Relaxed structures: P41212 Ti5Si4(101) on R-3c AlF3(01-12)

1 cell of Ti5Si4(101) on 4 of AlF3(01-12), with [010] along [20-2-1]; the film is strained by +4.6% and −1.0% in the plane and −0.9% along its normal. The learned potential PET-MAD placed the film on the substrate, for up to three pairs of terminations. DFT then relaxed up to 6 Å on each side of the interface, with the rest of the substrate held and the rest of the film rigid, and the same atoms of each slab alone.

The strained slab of P41212 Ti5Si4(101) alone (32 Si and 40 Ti atoms), relaxed in r2SCAN+rVV10:
72
Lattice="4.7951 4.9969 0 -9.5902 9.9938 0 0 0 25.6" pbc="T T F"
Si -4.498 9.423 7.066
Si 0.164 9.822 7.64
Ti -6.694 10.424 7.767
Ti -3.825 11.749 7.8
Si -0.083 5.095 8.111
Ti -5.468 7.214 8.175
Ti -2.273 9.144 8.388
Ti 1.463 3.013 8.535
Ti -1.349 2.866 8.661
Ti -2.452 5.73 8.77
Ti 0.558 7.611 8.896
Si 2.061 5.527 9.081
Ti 4.671 5.016 9.173
Si -5.8 12.359 9.236
Si -7.407 8.603 9.351
Ti -4.825 9.918 9.687
Si -2.518 11.188 9.88
Si -3.734 7.59 10.003
Ti -0.246 10.131 10.23
Si -1.376 7.579 10.434
Si -2.784 3.95 10.539
Si 0.29 2.344 10.572
Ti -7.246 10.78 10.713
Ti -0.262 4.968 10.819
Ti 2.539 3.792 11.058
Ti 2.768 6.655 11.328
Ti -5.858 7.752 11.335
Ti -4.274 12.509 11.378
Si 0.098 0.137 11.746
Ti -2.906 6.114 11.939
Ti -2.778 9.461 11.89
Si -5.28 10.008 12.283
Ti 0.158 8.01 12.45
Si -5.277 5.635 12.707
Si -1.985 3.783 12.803
Si 1.281 5.372 12.834
Si -6.579 11.988 12.9
Ti 0.49 2.682 13.193
Si -2.384 11.994 13.335
Ti 3.521 4.394 13.649
Ti -7.666 9.578 13.721
Si -2.259 7.564 13.863
Ti -4.78 8.048 14.248
Ti -0.811 5.44 14.278
Ti -4.55 11.346 14.33
Ti -3.568 5.098 14.528
Ti 2.342 7.141 14.743
Ti -1.697 9.889 14.789
Si 1.388 4.55 15.111
Si -0.165 7.822 15.086
Si 0.087 0.993 15.18
Ti -7.063 12.2 15.39
Si -4.703 13.566 15.603
Si -6.046 9.834 15.792
Ti -2.469 12.42 15.926
Si -5.005 6.349 16.246
Si -3.668 9.803 16.309
Si -1.867 4.547 16.425
Ti -2.519 7.229 16.487
Ti 0.106 2.976 16.685
Ti 3.1 4.854 16.888
Ti 0.278 6.088 17.011
Ti 0.547 9.022 17.204
Ti -8.036 10.065 17.255
Si 2.502 7.305 17.422
Ti -4.992 11.804 17.419
Ti -5.301 8.39 17.794
Si 2.233 2.57 17.955
Ti -1.858 10.44 18.048
Si -4.139 6.263 18.432
Si -1.208 7.859 18.471
Si -2.864 12.793 18.478

The interface (48 Al, 144 F, 32 Si and 40 Ti atoms), relaxed in r2SCAN+rVV10:
264
Lattice="4.7951 4.9969 0 -9.5902 9.9938 0 0 0 46.08" pbc="T T F"
F -0.484 1.122 6.65
F -5.279 6.119 6.65
F -0.484 6.118 6.65
F -5.279 11.115 6.65
F 1.519 2.048 8.031
F -3.69 4.502 7.976
F 1.105 4.502 7.976
F -3.277 7.045 8.031
F 1.519 7.045 8.031
F -8.485 9.499 7.976
F -3.69 9.499 7.976
F -3.277 12.041 8.031
Al 0.034 0.986 8.232
Al -4.761 5.983 8.232
Al 0.034 5.983 8.232
Al -4.761 10.98 8.232
Al -2.402 3.463 8.581
Al 2.393 3.463 8.581
Al -7.197 8.46 8.581
Al -2.402 8.46 8.581
F -0.945 2.482 8.743
F -1.369 4.879 8.694
F 3.426 4.879 8.694
F -5.74 7.479 8.743
F -0.945 7.479 8.743
F -6.164 9.876 8.694
F -1.369 9.876 8.694
F -5.74 12.476 8.743
F 0.468 0.884 10.086
F -4.327 5.881 10.086
F 0.468 5.881 10.086
F -4.327 10.877 10.086
F -2.943 3.39 10.225
F 1.852 3.39 10.225
F -7.738 8.387 10.225
F -2.943 8.387 10.225
F -1.443 1.811 11.527
F -0.96 4.304 11.523
F 3.835 4.304 11.523
F -6.238 6.808 11.527
F -1.443 6.808 11.527
F -5.755 9.301 11.523
F -0.96 9.301 11.523
F -6.238 11.805 11.527
Al 0.007 0.793 11.846
Al -4.788 5.79 11.846
Al 0.007 5.79 11.846
Al -4.788 10.787 11.846
Al -2.393 3.288 11.925
Al 2.402 3.288 11.925
Al -7.188 8.285 11.925
Al -2.393 8.285 11.925
F 0.956 2.273 12.242
F -3.354 4.771 12.242
F 1.441 4.771 12.242
F -3.839 7.269 12.242
F 0.956 7.269 12.242
F -8.149 9.768 12.242
F -3.354 9.768 12.242
F -3.839 12.266 12.242
F -0.485 0.692 13.622
F -1.913 3.191 13.622
F 2.882 3.191 13.622
F -5.28 5.689 13.622
F -0.485 5.689 13.622
F -6.708 8.187 13.622
F -1.913 8.187 13.622
F -5.28 10.686 13.622
F 1.441 1.61 15.001
F -3.839 4.108 15.001
F 0.956 4.108 15.001
F -3.354 6.607 15.001
F 1.441 6.607 15.001
F -8.634 9.105 15.001
F -3.839 9.105 15.001
F -3.354 11.604 15.001
Al 0 0.593 15.35
Al -2.398 3.092 15.35
Al 2.398 3.092 15.35
Al -4.795 5.59 15.35
Al 0 5.59 15.35
Al -7.193 8.088 15.35
Al -2.398 8.088 15.35
Al -4.795 10.587 15.35
F -0.957 2.075 15.7
F -1.441 4.573 15.7
F 3.354 4.573 15.7
F -5.752 7.072 15.7
F -0.957 7.072 15.7
F -6.236 9.57 15.7
F -1.441 9.57 15.7
F -5.752 12.069 15.7
F 1.913 2.993 17.079
F -4.311 5.491 17.079
F 0.484 5.491 17.079
F -2.882 7.99 17.079
F 1.913 7.99 17.079
F -9.106 10.488 17.079
F -4.311 10.488 17.079
F -2.882 12.987 17.079
F -0.957 3.911 18.458
F -1.441 6.409 18.458
F 3.354 6.409 18.458
F -5.752 8.908 18.458
F -0.957 8.908 18.458
F -6.236 11.406 18.458
F -1.441 11.406 18.458
F -5.752 13.905 18.458
Al 0 0.395 18.807
Al -2.398 2.894 18.807
Al 2.398 2.894 18.807
Al -4.795 5.392 18.807
Al 0 5.392 18.807
Al -7.193 7.891 18.807
Al -2.398 7.891 18.807
Al -4.795 10.389 18.807
F 0.956 1.877 19.157
F -3.354 4.376 19.157
F 1.441 4.376 19.157
F -3.839 6.874 19.157
F 0.956 6.874 19.157
F -8.149 9.373 19.157
F -3.354 9.373 19.157
F -3.839 11.871 19.157
F -1.913 2.795 20.536
F -0.485 5.293 20.536
F 4.311 5.293 20.536
F -6.708 7.792 20.536
F -1.913 7.792 20.536
F -5.28 10.29 20.536
F -0.485 10.29 20.536
F -6.708 12.789 20.536
F 0.947 3.722 21.924
F 1.467 6.224 21.936
F -8.152 11.217 21.939
F -3.355 11.201 21.907
F -3.853 13.7 21.904
F -3.341 6.211 21.974
F -3.842 8.701 21.999
F 0.965 8.726 21.955
Al -7.197 7.695 22.248
Al -0.009 0.202 22.252
Al -2.382 2.719 22.288
Al 2.4 2.712 22.256
Al -4.799 5.205 22.304
Al 0.015 5.215 22.252
Al -2.379 7.695 22.303
Al -4.809 10.202 22.274
F -0.939 1.704 22.616
F -1.425 4.207 22.627
F 3.327 4.211 22.576
F -5.743 6.699 22.601
F -0.908 6.703 22.586
F -6.26 9.19 22.605
F -1.452 9.194 22.618
F -5.749 11.705 22.604
F 1.957 2.699 23.986
F 0.47 5.185 24.015
F 1.96 7.65 24.032
F -9.172 10.031 23.963
F -4.406 10.143 24.009
F -2.845 12.57 23.972
F -4.407 5.107 24.065
F -2.686 7.53 24.073
F 3.29 6.054 25.334
F -5.725 8.498 25.418
F -0.899 3.614 25.519
F -6.301 11.024 25.507
F -5.79 13.489 25.486
F -1.448 11.025 25.552
Al 2.334 2.53 25.735
Al 4.753 5.039 25.706
Al 0.076 5.084 25.727
Al -7.2 7.531 25.699
F -0.885 8.508 25.651
F 0.839 1.618 25.811
Al -2.359 2.566 25.796
F -1.404 6.034 25.761
Al -4.803 10.024 25.774
Al -4.76 5.044 25.884
Al -2.384 7.558 25.894
F -8.089 9.059 25.937
F -3.268 9.088 25.872
F -3.265 4.074 26.042
F -3.866 6.586 26.049
F -3.92 11.61 25.996
F 1.472 4.083 26.122
F 0.973 6.545 26.15
F -1.931 2.52 27.526
F -7.008 7.396 27.513
F -7.182 12.271 27.568
F -2.256 7.563 27.712
Si 4.586 5.098 28.123
Si -4.738 9.686 28.285
Si 0.012 9.891 28.608
Ti -7.043 10.564 28.874
Ti -3.896 12.15 28.898
Si -0.12 5.106 29.084
Ti -5.683 7.31 29.209
Ti -2.417 9.08 29.322
Ti -1.374 2.794 29.496
Ti 1.499 3.049 29.454
Ti -2.517 5.856 29.671
Ti 0.57 7.638 29.909
Si 1.977 5.491 30.201
Ti 4.614 4.899 30.39
Si -5.885 12.354 30.419
Si -7.416 8.66 30.577
Ti -4.916 9.954 30.775
Si -2.603 11.208 30.892
Si -3.8 7.623 31.012
Ti -0.3 10.156 31.201
Si -1.423 7.606 31.407
Si 0.244 2.39 31.542
Si -2.793 4.008 31.486
Ti -0.295 5.028 31.83
Ti -7.293 10.81 31.844
Ti 2.459 3.812 32.121
Ti 2.713 6.695 32.339
Ti -5.873 7.757 32.38
Ti -4.326 12.533 32.461
Si 0.066 0.222 32.872
Ti -2.955 6.151 32.941
Ti -2.814 9.487 32.895
Si -5.311 10.022 33.347
Ti 0.108 8.045 33.446
Si -5.333 5.656 33.738
Si -2.057 3.847 33.85
Si 1.235 5.396 33.869
Si -6.624 12.012 33.935
Ti 0.448 2.697 34.219
Si -2.423 12.021 34.371
Ti 3.476 4.415 34.672
Ti -7.707 9.602 34.754
Si -2.311 7.578 34.923
Ti -0.86 5.449 35.328
Ti -4.816 8.099 35.281
Ti -4.584 11.376 35.364
Ti -3.611 5.12 35.573
Ti 2.28 7.146 35.782
Ti -1.731 9.919 35.857
Si 1.352 4.553 36.114
Si -0.231 7.827 36.136
Si 0.04 1.025 36.19
Ti -7.106 12.234 36.415
Si -4.746 13.607 36.627
Si -6.085 9.886 36.827
Ti -2.504 12.482 36.958
Si -5.02 6.418 37.256
Si -3.701 9.837 37.385
Si -1.94 4.612 37.527
Ti -2.529 7.279 37.557
Ti 0.031 2.999 37.69
Ti 3.058 4.924 37.892
Ti 0.281 6.035 37.949
Ti 0.419 9.063 38.175
Ti -8.091 10.149 38.27
Ti -5.053 11.862 38.447
Si 2.399 7.372 38.495
Ti -5.356 8.433 38.824
Si 2.168 2.654 38.969
Ti -1.902 10.676 39.053
Si -4.215 6.279 39.475
Si -2.946 12.914 39.515

The strained slab of P41212 Ti5Si4(101) alone (32 Si and 40 Ti atoms), relaxed in r2SCAN+rVV10:
72
Lattice="4.7951 4.9969 0 -9.5902 9.9938 0 0 0 25.6" pbc="T T F"
Si -4.338 9.686 7.074
Si -5.806 13.341 7.105
Si -4.536 5.103 7.621
Ti -6.476 10.87 7.618
Ti -3.729 12.073 7.738
Si -0.021 5.402 8.12
Ti -5.308 7.504 8.165
Ti -2.152 9.402 8.396
Ti 1.632 3.404 8.486
Ti -1.293 3.186 8.644
Ti -2.375 6.029 8.772
Ti 0.639 7.905 8.897
Ti 4.645 5.128 9.074
Si 2.114 5.845 9.141
Si -7.252 8.941 9.241
Si -5.688 12.585 9.344
Ti -4.723 10.199 9.672
Si -2.415 11.485 9.849
Si -3.633 7.884 10.015
Ti -4.941 5.429 10.221
Si -1.282 7.861 10.445
Si 0.387 2.618 10.504
Si -2.702 4.249 10.54
Ti -7.156 11.041 10.704
Ti -0.18 5.252 10.83
Ti 2.628 4.082 11.057
Ti 2.872 6.971 11.33
Ti -5.779 8.054 11.305
Ti -4.149 12.813 11.377
Si 0.183 0.432 11.692
Ti -2.82 6.412 11.94
Ti -2.673 9.763 11.875
Si -5.173 10.301 12.27
Ti 0.255 8.316 12.448
Si -5.189 5.923 12.688
Si -1.913 4.114 12.799
Si 1.379 5.662 12.818
Si -6.481 12.278 12.884
Ti 0.591 2.964 13.168
Si -2.279 12.287 13.32
Ti 3.62 4.682 13.621
Ti -7.563 9.869 13.703
Si -2.167 7.845 13.872
Ti -4.672 8.366 14.231
Ti -0.716 5.716 14.277
Ti -4.44 11.643 14.313
Ti -3.467 5.387 14.522
Ti 2.424 7.413 14.731
Ti -1.587 10.186 14.807
Si 0.184 1.291 15.14
Si 1.495 4.82 15.063
Si -0.088 8.093 15.085
Ti -6.962 12.501 15.364
Si -4.603 13.874 15.577
Si -5.941 10.152 15.776
Ti -7.156 7.751 15.907
Si -4.876 6.685 16.206
Si -3.557 10.104 16.334
Si -1.796 4.878 16.476
Ti -2.385 7.546 16.506
Ti 0.174 3.265 16.639
Ti 3.202 5.191 16.842
Ti 0.425 6.302 16.898
Ti 0.563 9.33 17.124
Ti -7.947 10.416 17.219
Si -2.252 2.642 17.444
Ti -4.909 12.129 17.397
Ti -5.212 8.7 17.773
Si 2.312 2.921 17.918
Ti -1.758 10.943 18.002
Si -4.071 6.546 18.424
Si -7.597 8.184 18.465

The interface (48 Al, 144 F, 32 Si and 40 Ti atoms), relaxed in r2SCAN+rVV10:
264
Lattice="4.7951 4.9969 0 -9.5902 9.9938 0 0 0 46.08" pbc="T T F"
F -0.484 1.122 6.572
F -5.279 6.119 6.572
F -0.484 6.118 6.572
F -5.279 11.115 6.572
F -3.69 4.502 7.898
F 1.105 4.502 7.898
F -8.485 9.499 7.898
F -3.69 9.499 7.898
F 1.519 2.048 7.953
F -3.277 7.045 7.953
F 1.519 7.045 7.953
F -3.277 12.041 7.953
Al 0.034 0.986 8.154
Al -4.761 5.983 8.154
Al 0.034 5.983 8.154
Al -4.761 10.98 8.154
Al -2.402 3.463 8.503
Al 2.393 3.463 8.503
Al -7.197 8.46 8.503
Al -2.402 8.46 8.503
F -1.369 4.879 8.616
F 3.426 4.879 8.616
F -6.164 9.876 8.616
F -1.369 9.876 8.616
F -0.945 2.482 8.665
F -5.74 7.479 8.665
F -0.945 7.479 8.665
F -5.74 12.476 8.665
F 0.468 0.884 10.008
F -4.327 5.881 10.008
F 0.468 5.881 10.008
F -4.327 10.877 10.008
F -2.943 3.39 10.147
F 1.852 3.39 10.147
F -7.738 8.387 10.147
F -2.943 8.387 10.147
F -1.443 1.811 11.448
F -0.96 4.304 11.445
F 3.835 4.304 11.445
F -6.238 6.808 11.448
F -1.443 6.808 11.448
F -5.755 9.301 11.445
F -0.96 9.301 11.445
F -6.238 11.805 11.448
Al 0.007 0.793 11.768
Al -2.393 3.288 11.847
Al 2.402 3.288 11.847
Al -4.788 5.79 11.768
Al 0.007 5.79 11.768
Al -7.188 8.285 11.847
Al -2.393 8.285 11.847
Al -4.788 10.787 11.768
F 0.956 2.273 12.164
F -3.354 4.771 12.164
F 1.441 4.771 12.164
F -3.839 7.269 12.164
F 0.956 7.269 12.164
F -8.149 9.768 12.164
F -3.354 9.768 12.164
F -3.839 12.266 12.164
F -0.485 0.692 13.544
F -1.913 3.191 13.544
F 2.882 3.191 13.544
F -5.28 5.689 13.544
F -0.485 5.689 13.544
F -6.708 8.187 13.544
F -1.913 8.187 13.544
F -5.28 10.686 13.544
F 1.441 1.61 14.923
F -3.839 4.108 14.923
F 0.956 4.108 14.923
F -3.354 6.607 14.923
F 1.441 6.607 14.923
F -8.634 9.105 14.923
F -3.839 9.105 14.923
F -3.354 11.604 14.923
Al 0 0.593 15.272
Al -2.398 3.092 15.272
Al 2.398 3.092 15.272
Al -4.795 5.59 15.272
Al 0 5.59 15.272
Al -7.193 8.088 15.272
Al -2.398 8.088 15.272
Al -4.795 10.587 15.272
F -0.957 2.075 15.622
F -1.441 4.573 15.622
F 3.354 4.573 15.622
F -5.752 7.072 15.622
F -0.957 7.072 15.622
F -6.236 9.57 15.622
F -1.441 9.57 15.622
F -5.752 12.069 15.622
F 1.913 2.993 17.001
F -4.311 5.491 17.001
F 0.484 5.491 17.001
F -2.882 7.99 17.001
F 1.913 7.99 17.001
F -9.106 10.488 17.001
F -4.311 10.488 17.001
F -2.882 12.987 17.001
F -0.957 3.911 18.38
F -1.441 6.409 18.38
F 3.354 6.409 18.38
F -5.752 8.908 18.38
F -0.957 8.908 18.38
F -6.236 11.406 18.38
F -1.441 11.406 18.38
F -5.752 13.905 18.38
Al 0 0.395 18.729
Al -2.398 2.894 18.729
Al 2.398 2.894 18.729
Al -4.795 5.392 18.729
Al 0 5.392 18.729
Al -7.193 7.891 18.729
Al -2.398 7.891 18.729
Al -4.795 10.389 18.729
F 0.956 1.877 19.079
F -3.354 4.376 19.079
F 1.441 4.376 19.079
F -3.839 6.874 19.079
F 0.956 6.874 19.079
F -8.149 9.373 19.079
F -3.354 9.373 19.079
F -3.839 11.871 19.079
F -1.913 2.795 20.458
F -0.485 5.293 20.458
F 4.311 5.293 20.458
F -6.708 7.792 20.458
F -1.913 7.792 20.458
F -5.28 10.29 20.458
F -0.485 10.29 20.458
F -6.708 12.789 20.458
F 0.95 3.723 21.824
F -3.856 8.687 21.845
F -8.139 11.208 21.813
F -3.352 6.206 21.948
F 1.436 6.222 21.863
F 0.939 8.725 21.86
F -3.347 11.206 21.885
F -3.833 13.7 21.883
Al 0.001 0.215 22.174
Al -2.396 2.716 22.167
Al 2.4 2.708 22.163
Al -4.821 5.198 22.223
Al -0.004 5.2 22.197
Al -7.189 7.697 22.229
Al -2.397 7.697 22.235
Al -4.799 10.185 22.163
F -0.949 1.705 22.512
F -1.455 4.204 22.504
F 3.349 4.2 22.505
F -5.744 6.703 22.525
F -0.943 6.695 22.547
F -1.49 9.207 22.504
F -5.742 11.673 22.542
F -6.248 9.194 22.556
F 1.921 2.617 23.867
F 0.404 5.039 23.945
F 1.959 7.68 23.879
F -4.312 10.013 23.895
F -9.097 10.14 23.876
F -4.525 5.103 24.003
F -2.787 7.66 24.018
F -2.743 12.553 24.026
F -5.703 13.522 25.076
F 3.343 6.099 25.244
F -6.249 10.927 25.261
F -0.92 3.522 25.443
F -1.489 6.047 25.466
Al -0.02 0.046 25.6
Al -2.425 2.57 25.605
F -0.987 8.524 25.644
Al -4.792 9.986 25.566
F -1.525 11.012 25.63
Al -7.092 12.514 25.553
Al 0.01 5.039 25.727
F -5.776 8.528 25.719
F 1.024 1.543 25.793
Al -4.819 5.028 25.829
F 0.919 6.573 25.786
F -3.31 4.098 25.883
Al -2.446 7.518 25.855
F -8.156 9.018 25.936
Al -2.486 12.493 25.86
F 1.555 4.021 25.988
F -3.934 6.565 25.964
F -3.986 11.487 25.999
F -3.4 9.057 26.08
F -6.44 12.479 27.226
F -2.35 2.478 27.413
F -2.338 7.42 27.684
F -2.433 12.362 27.671
Si 4.203 4.831 27.997
Si -0.303 5.158 28.242
Si 1.011 1.401 28.425
Ti 1.85 3.956 28.621
Si -0.116 9.891 28.569
Ti -1.021 2.719 28.921
Si -4.727 9.662 29.109
Ti 0.755 7.484 29.178
Ti -2.527 5.703 29.364
Ti -6.278 11.707 29.465
Ti -3.378 11.946 29.509
Ti -2.354 8.893 29.642
Ti -5.438 7.118 29.86
Si -6.779 9.272 30.259
Ti -4.642 14.809 30.325
Si 2.498 6.029 30.425
Si 1.001 2.407 30.509
Ti 0.015 4.804 30.737
Si -2.303 3.554 30.922
Si -1.075 7.147 31.01
Ti 0.207 9.604 31.186
Si -3.458 7.183 31.406
Si -2.068 10.753 31.49
Si -5.088 12.393 31.551
Ti 2.442 3.958 31.82
Ti -4.563 9.761 31.838
Ti -7.317 10.946 32.158
Ti 1.01 6.985 32.365
Ti -7.572 8.062 32.354
Ti -0.591 2.199 32.463
Si -4.918 14.548 32.837
Ti -2.071 5.292 32.889
Ti -1.913 8.61 32.94
Si 0.433 4.731 33.325
Ti -4.99 6.71 33.429
Si 0.463 9.109 33.731
Si -2.813 10.918 33.843
Si 1.755 2.754 33.927
Si -6.105 9.37 33.861
Ti -5.313 12.064 34.222
Si -2.449 2.749 34.365
Ti 2.844 5.167 34.738
Ti -8.352 10.35 34.673
Si -2.568 7.17 34.893
Ti -0.279 3.379 35.345
Ti -0.049 6.711 35.302
Ti -4.001 9.32 35.334
Ti -1.259 9.625 35.589
Ti -7.161 7.619 35.785
Ti -3.174 4.828 35.872
Si -4.662 6.935 36.081
Si -6.225 10.204 36.114
Si -4.915 13.745 36.197
Ti 2.24 2.534 36.407
Si -0.126 1.17 36.635
Si 1.236 4.893 36.794
Ti 2.413 7.302 36.96
Si -1.121 4.971 37.281
Si 0.085 8.372 37.428
Ti -2.429 7.382 37.483
Si -2.905 10.092 37.602
Ti -4.898 11.754 37.679
Ti -5.138 8.689 37.936
Ti -7.931 9.843 37.896
Ti -5.211 5.778 38.151
Ti 3.207 4.643 38.279
Ti 0.185 2.956 38.432
Si -2.475 12.373 38.498
Ti 0.519 6.312 38.778
Ti -2.821 4.213 38.936
Si -7.042 12.13 38.958
Si 2.842 6.92 39.538

The strained slab of P41212 Ti5Si4(101) alone (32 Si and 40 Ti atoms), relaxed in r2SCAN+rVV10:
72
Lattice="4.7951 4.9969 0 -9.5902 9.9938 0 0 0 25.6" pbc="T T F"
Si 0.97 2.154 7.101
Si -0.432 5.788 7.072
Si -5.293 13.826 7.252
Ti 1.811 4.617 7.563
Si -5.074 5.386 7.62
Ti -1.088 3.41 7.714
Ti 0.474 7.974 8.148
Si -4.802 10.043 8.121
Ti -2.638 6.076 8.367
Ti -6.461 12.033 8.421
Ti -3.595 12.337 8.549
Ti -2.447 9.424 8.743
Ti -5.471 7.561 8.893
Ti 0.111 0.408 9.025
Si -6.945 9.608 9.145
Si 2.423 6.564 9.239
Si 0.883 2.937 9.317
Ti -0.087 5.295 9.658
Si -2.412 4.001 9.828
Si -1.191 7.592 10.005
Ti -4.684 5.059 10.207
Si -3.54 7.612 10.421
Si -2.155 11.226 10.503
Si -5.243 12.833 10.518
Ti 2.323 4.469 10.729
Ti -4.675 10.199 10.815
Ti -7.47 11.4 11.044
Ti 0.951 7.436 11.293
Ti -7.715 8.511 11.314
Ti -0.665 2.685 11.364
Si 4.574 5.052 11.68
Ti -2.164 5.712 11.854
Ti -2.021 9.067 11.922
Si 0.337 5.189 12.26
Ti -5.103 7.156 12.403
Si 0.352 9.56 12.672
Si -6.216 9.821 12.803
Si -2.924 11.369 12.784
Si 1.643 3.205 12.869
Ti -5.425 12.515 13.164
Si -2.56 3.2 13.306
Ti -8.463 10.801 13.615
Ti 2.733 5.619 13.679
Si -2.679 7.621 13.835
Ti -0.16 7.162 14.244
Ti -0.39 3.83 14.287
Ti -4.112 9.771 14.276
Ti -1.37 10.076 14.53
Ti -7.272 8.07 14.726
Ti -3.285 5.279 14.813
Si -4.773 7.386 15.022
Si -6.336 10.655 15.055
Si -5.026 14.197 15.138
Ti 2.129 2.985 15.348
Si -0.237 1.621 15.576
Si 1.125 5.344 15.735
Ti -2.493 2.756 15.901
Si -1.232 5.422 16.222
Ti -2.54 7.833 16.425
Si -0.026 8.823 16.369
Si -3.016 10.543 16.544
Ti -5.009 12.205 16.62
Ti -8.042 10.294 16.838
Ti -5.249 9.14 16.878
Ti -5.322 6.229 17.093
Ti 3.096 5.094 17.22
Ti 0.074 3.407 17.373
Si -7.382 7.827 17.439
Ti 0.408 6.763 17.719
Si 2.437 2.587 17.9
Ti -2.932 4.664 17.877
Si -2.064 2.374 18.479
